Relaxed crystal structures

ZrOS (P4/nmm), relaxed in r2SCAN+D4:
{"group": "P4/nmm", "origin": 2, "cell": {"a": 3.593, "c": 6.36}, "sites": [["Zr", "2c", 0.25, 0.25, 0.1961], ["S", "2c", 0.25, 0.25, 0.6286], ["O", "2a", 0.75, 0.25, 0]]}

ZrOS (P3m1), relaxed in r2SCAN+D4:
{"group": "P3m1", "cell": {"a": 3.467, "c": 4.954}, "sites": [["Zr", "1a", 0, 0, 0], ["S", "1b", "1/3", "2/3", 0.3266], ["O", "1c", "2/3", "1/3", 0.8608]]}

ZrOSe (P3m1), relaxed in r2SCAN+D4:
{"group": "P3m1", "cell": {"a": 3.521, "c": 5.08}, "sites": [["Zr", "1a", 0, 0, 0], ["Se", "1b", "1/3", "2/3", 0.3487], ["O", "1c", "2/3", "1/3", 0.8763]]}

ZrNCl (P3m1), relaxed in r2SCAN+D4:
{"group": "P3m1", "cell": {"a": 3.43, "c": 5.584}, "sites": [["Zr", "1a", 0, 0, 0], ["Cl", "1b", "1/3", "2/3", 0.3334], ["N", "1c", "2/3", "1/3", 0.8929]]}

ZrO2 (P-3m1), relaxed in r2SCAN+D4:
{"group": "P-3m1", "cell": {"a": 3.263, "c": 4.661}, "sites": [["Zr", "1a", 0, 0, 0], ["O", "2d", "1/3", "2/3", 0.2046]]}

Zr2TiS6 (P-31m), relaxed in r2SCAN+D4:
{"group": "P-31m", "cell": {"a": 6.231, "c": 5.886}, "sites": [["Ti", "1a", 0, 0, 0], ["Zr", "2c", "1/3", "2/3", 0], ["S", "6k", 0.3198, 0, 0.242]]}

Zr2TiO3S3 (P31m), relaxed in r2SCAN+D4:
{"group": "P31m", "cell": {"a": 5.83, "c": 5.018}, "sites": [["Ti", "1a", 0, 0, 0], ["Zr", "2b", "1/3", "2/3", -0.0462], ["S", "3c", 0.3314, 0, 0.2894], ["O", "3c", 0.6865, 0, 0.8282]]}
